Relaxed structures: P63/mmc Mg(10-10) on P21/c GeS2(001)

14 cells of Mg(10-10) on 2 of GeS2(001), with [4-843] along [100]; the film is strained by −1.2% and −4.9% in the plane and +2.0% along its normal. The learned potential PET-MAD placed the film on the substrate, for up to three pairs of terminations. DFT then relaxed up to 6 Å on each side of the interface, with the rest of the substrate held and the rest of the film rigid, and the same atoms of each slab alone.

The interface (Ge64Mg140S128), relaxed in r2SCAN+rVV10:
332
Lattice="13.4335 0 0 0 16.1174 0 0 0 48" pbc="T T F"
S 4.19 5.237 6.745
S 10.907 5.237 6.745
S 0.811 5.28 6.752
S 7.528 5.28 6.752
S 2.165 1.76 6.899
S 8.882 1.76 6.899
S 5.541 8.606 7.026
S 12.258 8.606 7.026
S 1.497 14.319 7.103
S 8.213 14.319 7.103
S 4.841 12.149 7.179
S 11.557 12.149 7.179
S 4.791 15.656 8.018
S 11.508 15.656 8.018
S 1.433 10.85 8.089
S 8.15 10.85 8.089
Ge 2.595 16.022 8.052
Ge 9.312 16.022 8.052
Ge 5.853 4.895 8.168
Ge 12.57 4.895 8.168
Ge 2.499 5.55 8.151
Ge 9.216 5.55 8.151
Ge 5.955 10.474 8.158
Ge 12.672 10.474 8.158
Ge 1.462 12.935 8.836
Ge 8.179 12.935 8.836
Ge 1.343 2.411 8.875
Ge 8.06 2.411 8.875
S 5.87 2.808 8.931
S 12.587 2.808 8.931
Ge 4.803 13.602 8.854
Ge 11.52 13.602 8.854
S 2.524 7.586 9.049
S 9.241 7.586 9.049
Ge 4.719 7.967 9.007
Ge 11.436 7.967 9.007
S 2.47 4.095 9.815
S 9.186 4.095 9.815
S 5.807 6.244 9.931
S 12.524 6.244 9.931
S 1.758 0.553 10.024
S 8.475 0.553 10.024
S 5.147 9.828 10.144
S 11.864 9.828 10.144
S 6.496 13.305 10.244
S 13.213 13.305 10.244
S 3.112 13.293 10.261
S 9.829 13.293 10.261
S 4.127 2.712 12.538
S 10.844 2.712 12.538
S 0.726 2.716 12.557
S 7.443 2.716 12.557
S 2.064 6.241 12.631
S 8.78 6.241 12.631
S 1.42 9.818 12.83
S 8.137 9.818 12.83
S 5.468 15.525 12.814
S 12.185 15.525 12.814
S 4.747 11.985 12.989
S 11.464 11.985 12.989
S 4.699 8.467 13.72
S 11.415 8.467 13.72
Ge 2.501 8.097 13.773
Ge 9.218 8.097 13.773
Ge 2.426 2.441 13.943
Ge 9.143 2.441 13.943
S 1.357 13.26 13.873
S 8.074 13.26 13.873
Ge 5.768 3.103 13.974
Ge 12.485 3.103 13.974
Ge 5.881 13.653 13.951
Ge 12.598 13.653 13.951
Ge 1.264 5.595 14.618
Ge 7.98 5.595 14.618
Ge 4.718 10.5 14.626
Ge 11.435 10.5 14.626
Ge 1.376 11.161 14.595
Ge 8.093 11.161 14.595
S 5.787 5.201 14.696
S 12.504 5.201 14.696
Ge 4.643 0.039 14.796
Ge 11.36 0.039 14.796
S 2.446 0.409 14.849
S 9.162 0.409 14.849
S 2.397 3.926 15.58
S 9.114 3.926 15.58
S 5.724 1.759 15.739
S 12.441 1.759 15.739
S 1.676 7.466 15.755
S 8.393 7.466 15.755
S 5.081 14.3 15.937
S 11.797 14.3 15.937
S 3.017 10.771 16.031
S 6.418 10.775 16.012
S 9.733 10.771 16.031
S 13.135 10.775 16.012
S 0.641 5.343 18.287
S 4.042 5.347 18.267
S 7.358 5.343 18.287
S 10.759 5.347 18.267
S 1.978 1.818 18.361
S 8.695 1.818 18.361
S 5.383 8.651 18.544
S 12.1 8.651 18.544
S 1.335 14.358 18.56
S 8.052 14.358 18.56
S 4.662 12.191 18.719
S 11.379 12.191 18.719
S 4.613 15.709 19.45
S 11.33 15.709 19.45
Ge 2.416 16.079 19.503
Ge 9.133 16.079 19.503
S 1.271 10.916 19.603
S 7.988 10.916 19.603
Ge 5.683 4.956 19.704
Ge 12.399 4.956 19.704
Ge 2.341 5.618 19.672
Ge 9.057 5.618 19.672
Ge 5.795 10.523 19.681
Ge 12.512 10.523 19.681
Ge 1.178 2.464 20.347
Ge 7.895 2.464 20.347
Ge 1.291 13.015 20.324
Ge 8.007 13.015 20.324
S 5.702 2.857 20.426
S 12.419 2.857 20.426
Ge 4.633 13.676 20.356
Ge 11.349 13.676 20.356
Ge 4.558 8.02 20.526
Ge 11.274 8.02 20.526
S 2.36 7.65 20.579
S 9.077 7.65 20.579
S 2.312 4.132 21.31
S 9.028 4.132 21.31
S 1.59 0.592 21.485
S 8.307 0.592 21.485
S 5.638 6.3 21.468
S 12.355 6.3 21.468
S 4.995 9.876 21.667
S 11.712 9.876 21.667
S 6.332 13.402 21.742
S 13.049 13.402 21.742
S 2.931 13.405 21.761
S 9.648 13.405 21.761
S 3.78 2.391 23.683
S 0.231 2.981 23.894
S 1.799 6.329 23.911
S 8.032 9.418 23.961
S 7.191 2.313 24.103
S 4.883 11.841 24.218
S 8.898 5.919 24.329
S 11.928 11.973 24.536
S 5.057 15.308 24.513
S 11.554 8.348 24.701
S 10.438 1.734 24.792
S 1.334 9.999 24.811
S 7.999 13.106 24.931
S 12.525 15.391 24.984
Ge 2.018 2.477 25.058
Ge 5.344 3.004 25.1
Ge 2.37 8.083 25.085
S 4.536 8.409 25.233
Ge 12.094 4.06 25.328
Ge 7.894 10.97 25.44
Ge 9.306 7.976 25.472
S 5.391 5.15 25.567
Ge 5.802 13.43 25.575
Ge 8.509 1.825 25.827
Ge 0.85 5.439 25.796
Ge 11.578 10.207 25.826
Ge 4.29 10.581 25.918
Ge 7.583 5.381 25.967
Ge 12.648 13.452 26.033
S 1.888 0.486 26.05
Ge 4.034 0.009 26.264
Ge 11.459 0.597 26.549
S 1.444 13.024 26.474
S 2.486 3.972 26.667
S 9.603 10.667 26.938
Ge 1.944 10.726 26.959
S 8.137 16.066 26.976
S 5.18 1.806 27.083
S 1.611 7.253 27.137
S 12.668 2.672 27.228
S 6.352 10.604 27.178
S 8.263 3.597 27.289
S 7.569 6.926 27.636
S 12.626 10.183 27.87
S 11.344 13.547 27.904
S 11.328 6.289 28.183
Mg 5.638 13.023 28.154
S 3.808 14.945 28.209
Mg 1.318 2.941 28.716
Mg 13.231 7.956 28.664
Mg 9.993 15.666 28.674
Mg 2.064 13.236 28.903
Mg 9.035 5.458 29.004
Mg 7.104 0.768 29.067
Mg 11.862 4.087 29.147
Mg 5.853 6.344 29.23
Mg 3.026 7.368 29.196
Mg 7.924 11.117 29.194
Mg 10.59 9.765 29.252
Mg 4.218 1.978 29.391
Mg 12.853 14.642 29.432
S 4.041 11.798 29.636
Mg 2.185 10.19 29.896
Mg 1.843 0.105 30.097
Mg 5.234 9.462 30.089
Mg 12.331 1.261 30.238
Mg 13.044 11.585 30.156
Mg 9.491 2.392 30.279
Mg 6.637 3.567 30.317
Mg 3.693 4.682 30.336
Mg 8.116 8.278 30.318
Mg 10.312 12.801 30.253
Mg 7.623 13.952 30.284
Mg 0.835 5.601 30.43
Mg 4.914 15.18 30.422
Mg 11.117 7.005 30.533
Mg 8.427 0.13 31.965
Mg 2.611 2.403 31.979
Mg 7.495 5.865 32.012
Mg 4.6 7.03 32.041
Mg 1.666 8.087 31.96
Mg 12.284 9.273 32.002
Mg 9.413 10.458 32.004
Mg 6.544 11.601 32.038
Mg 3.661 12.697 31.992
Mg 0.795 13.864 31.969
Mg 11.264 15.083 32.002
Mg 5.585 1.333 32.103
Mg 13.166 3.484 32.065
Mg 10.298 4.639 32.096
Mg 0.294 0.618 33.038
Mg 1.214 10.992 32.993
Mg 11.789 12.171 33.014
Mg 3.179 15.619 32.974
Mg 10.831 1.779 33.088
Mg 7.961 2.966 33.092
Mg 5.085 4.131 33.079
Mg 2.215 5.25 33.109
Mg 12.733 6.378 33.072
Mg 9.786 7.597 33.106
Mg 6.915 8.757 33.074
Mg 4.05 9.853 33.077
Mg 8.925 13.326 33.073
Mg 6.065 14.461 33.087
Mg 6.983 0.646 34.867
Mg 4.105 1.797 34.867
Mg 1.226 2.948 34.867
Mg 11.781 4.1 34.867
Mg 8.902 5.251 34.867
Mg 6.024 6.402 34.867
Mg 3.145 7.553 34.867
Mg 0.267 8.704 34.867
Mg 10.821 9.856 34.867
Mg 7.943 11.007 34.867
Mg 5.064 12.158 34.867
Mg 2.186 13.309 34.867
Mg 12.741 14.461 34.867
Mg 9.862 15.612 34.867
Mg 1.706 0.07 35.822
Mg 12.26 1.221 35.822
Mg 9.382 2.372 35.822
Mg 6.503 3.524 35.822
Mg 3.625 4.675 35.822
Mg 0.746 5.826 35.822
Mg 11.301 6.977 35.822
Mg 8.422 8.129 35.822
Mg 5.544 9.28 35.822
Mg 2.665 10.431 35.822
Mg 13.22 11.582 35.822
Mg 10.341 12.734 35.822
Mg 7.463 13.885 35.822
Mg 4.584 15.036 35.822
Mg 8.422 0.072 37.652
Mg 5.543 1.223 37.652
Mg 2.665 2.374 37.652
Mg 13.22 3.526 37.652
Mg 10.341 4.677 37.652
Mg 7.462 5.828 37.652
Mg 4.584 6.979 37.652
Mg 1.705 8.13 37.652
Mg 12.26 9.282 37.652
Mg 9.381 10.433 37.652
Mg 6.503 11.584 37.652
Mg 3.624 12.735 37.652
Mg 0.746 13.887 37.652
Mg 11.3 15.038 37.652
Mg 0.265 0.645 38.595
Mg 10.82 1.797 38.595
Mg 7.942 2.948 38.595
Mg 5.063 4.099 38.595
Mg 2.184 5.25 38.595
Mg 12.739 6.402 38.595
Mg 9.861 7.553 38.595
Mg 6.982 8.704 38.595
Mg 4.104 9.855 38.595
Mg 1.225 11.007 38.595
Mg 11.78 12.158 38.595
Mg 8.901 13.309 38.595
Mg 6.023 14.46 38.595
Mg 3.144 15.612 38.595
Mg 6.982 0.647 40.461
Mg 4.103 1.798 40.461
Mg 1.225 2.95 40.461
Mg 11.78 4.101 40.461
Mg 8.901 5.252 40.461
Mg 6.022 6.404 40.461
Mg 3.144 7.555 40.461
Mg 0.265 8.706 40.461
Mg 10.82 9.857 40.461
Mg 7.942 11.008 40.461
Mg 5.063 12.16 40.461
Mg 2.184 13.311 40.461
Mg 12.739 14.462 40.461
Mg 9.861 15.613 40.461
Mg 1.704 0.072 41.359
Mg 12.259 1.224 41.359
Mg 9.381 2.375 41.359
Mg 6.502 3.526 41.359
Mg 3.623 4.677 41.359
Mg 0.745 5.829 41.359
Mg 11.3 6.98 41.359
Mg 8.421 8.131 41.359
Mg 5.543 9.282 41.359
Mg 2.664 10.434 41.359
Mg 13.219 11.585 41.359
Mg 10.34 12.736 41.359
Mg 7.462 13.887 41.359
Mg 4.583 15.038 41.359

The strained slab of P63/mmc Mg(10-10) alone (Mg140), relaxed in r2SCAN+rVV10:
140
Lattice="13.4335 0 0 0 16.1174 0 0 0 25.6" pbc="T T F"
Mg 6.954 0.697 6.788
Mg 4.076 1.848 6.788
Mg 1.197 2.998 6.788
Mg 11.752 4.149 6.788
Mg 8.873 5.301 6.788
Mg 5.994 6.451 6.787
Mg 3.115 7.604 6.789
Mg 0.237 8.755 6.789
Mg 10.791 9.906 6.788
Mg 7.913 11.056 6.788
Mg 5.035 12.208 6.789
Mg 2.157 13.361 6.788
Mg 12.71 14.511 6.787
Mg 9.833 15.664 6.788
Mg 1.678 0.119 7.681
Mg 12.233 1.27 7.682
Mg 9.354 2.422 7.682
Mg 6.474 3.573 7.682
Mg 3.595 4.724 7.681
Mg 0.717 5.875 7.68
Mg 11.271 7.027 7.679
Mg 8.393 8.178 7.681
Mg 5.515 9.329 7.682
Mg 2.635 10.48 7.684
Mg 13.19 11.633 7.682
Mg 10.311 12.783 7.682
Mg 7.433 13.934 7.675
Mg 4.556 15.085 7.679
Mg 2.635 2.42 9.55
Mg 6.474 11.631 9.549
Mg 11.271 15.084 9.55
Mg 8.391 0.117 9.55
Mg 5.514 1.269 9.551
Mg 13.189 3.571 9.551
Mg 10.312 4.723 9.551
Mg 7.433 5.873 9.55
Mg 4.555 7.025 9.55
Mg 1.676 8.175 9.552
Mg 12.231 9.327 9.55
Mg 9.352 10.478 9.55
Mg 3.594 12.782 9.551
Mg 0.716 13.933 9.55
Mg 0.237 0.693 10.489
Mg 10.791 1.845 10.49
Mg 7.913 2.996 10.489
Mg 5.034 4.147 10.49
Mg 2.156 5.298 10.489
Mg 12.711 6.45 10.489
Mg 9.832 7.601 10.489
Mg 6.953 8.752 10.49
Mg 4.075 9.904 10.49
Mg 1.196 11.055 10.49
Mg 11.751 12.206 10.489
Mg 8.873 13.357 10.489
Mg 5.994 14.508 10.488
Mg 3.116 15.66 10.489
Mg 6.952 0.693 12.321
Mg 4.073 1.845 12.321
Mg 1.195 2.996 12.321
Mg 11.75 4.147 12.321
Mg 8.871 5.298 12.321
Mg 5.992 6.45 12.321
Mg 3.114 7.601 12.321
Mg 0.235 8.752 12.321
Mg 10.79 9.903 12.321
Mg 7.911 11.054 12.321
Mg 5.033 12.206 12.321
Mg 2.154 13.357 12.321
Mg 12.709 14.508 12.321
Mg 9.831 15.659 12.321
Mg 1.674 0.117 13.275
Mg 12.229 1.269 13.275
Mg 9.35 2.42 13.275
Mg 6.472 3.571 13.275
Mg 3.593 4.722 13.275
Mg 0.715 5.874 13.275
Mg 11.27 7.025 13.275
Mg 8.391 8.176 13.275
Mg 5.512 9.327 13.275
Mg 2.634 10.479 13.275
Mg 13.189 11.63 13.275
Mg 10.31 12.781 13.275
Mg 7.431 13.932 13.275
Mg 4.553 15.084 13.275
Mg 8.39 0.119 15.106
Mg 5.512 1.27 15.106
Mg 2.633 2.422 15.106
Mg 13.188 3.573 15.106
Mg 10.309 4.724 15.106
Mg 7.431 5.875 15.106
Mg 4.552 7.027 15.106
Mg 1.674 8.178 15.106
Mg 12.229 9.329 15.106
Mg 9.35 10.48 15.106
Mg 6.471 11.632 15.106
Mg 3.593 12.783 15.106
Mg 0.714 13.934 15.106
Mg 11.269 15.085 15.106
Mg 0.234 0.693 16.048
Mg 10.789 1.844 16.048
Mg 7.91 2.995 16.048
Mg 5.032 4.147 16.048
Mg 2.153 5.298 16.048
Mg 12.708 6.449 16.048
Mg 9.829 7.601 16.048
Mg 6.951 8.752 16.048
Mg 4.072 9.903 16.048
Mg 1.194 11.054 16.048
Mg 11.748 12.206 16.048
Mg 8.87 13.357 16.048
Mg 5.991 14.508 16.048
Mg 3.113 15.659 16.048
Mg 6.951 0.695 17.914
Mg 4.072 1.846 17.914
Mg 1.193 2.997 17.914
Mg 11.748 4.149 17.914
Mg 8.87 5.3 17.914
Mg 5.991 6.451 17.914
Mg 3.112 7.602 17.914
Mg 0.234 8.754 17.914
Mg 10.789 9.905 17.914
Mg 7.91 11.056 17.914
Mg 5.032 12.207 17.914
Mg 2.153 13.358 17.914
Mg 12.708 14.51 17.914
Mg 9.829 15.661 17.914
Mg 1.673 0.12 18.813
Mg 12.228 1.271 18.813
Mg 9.349 2.422 18.813
Mg 6.471 3.574 18.813
Mg 3.592 4.725 18.813
Mg 0.713 5.876 18.813
Mg 11.268 7.027 18.813
Mg 8.39 8.178 18.813
Mg 5.511 9.33 18.813
Mg 2.632 10.481 18.813
Mg 13.187 11.632 18.813
Mg 10.309 12.784 18.813
Mg 7.43 13.935 18.813
Mg 4.552 15.086 18.813
